Relaxed surfaces of AgAl3As2Se2 (P-4m2)

Miller indices refer to the conventional cell with roughly a = 4.0 Å, c = 12.0 Å. A slab's termination, or an adsorbate's site, needn't be the most stable one. Unless it was free, the lattice is the bulk crystal's, which may come from another functional.

A (001) slab (4 Ag, 12 Al, 8 As and 8 Se atoms), relaxed in r2SCAN+rVV10 with the first 18 atoms held:
32
Lattice="5.6198 0 0 0 5.6198 0 0 0 38.2238" pbc="T T F"
Al 0 0 13.156
Al 2.81 2.81 13.156
As 4.215 1.405 14.581
As 1.405 4.215 14.581
Al 2.81 0 15.995
Al 0 2.81 15.995
Se 1.405 1.405 17.375
Se 4.215 4.215 17.375
Ag 0 0 19.112
Ag 2.81 2.81 19.112
Se 4.215 1.405 20.848
Se 1.405 4.215 20.848
Al 2.81 0 22.229
Al 0 2.81 22.229
As 1.405 1.405 23.643
As 4.215 4.215 23.643
Al 0 0 25.068
Al 2.81 2.81 25.068
Ag 0 0 8.418
Se 3.953 1.667 8.891
Se 1.667 3.953 8.891
Al 2.81 0 10.297
Al 0 2.81 10.297
As 1.389 1.389 11.728
As 4.231 4.231 11.728
As 4.199 1.421 26.496
As 1.421 4.199 26.496
Al 2.81 0 27.927
Al 0 2.81 27.927
Se 1.143 1.143 29.333
Se 4.477 4.477 29.333
Ag 2.81 2.81 29.806
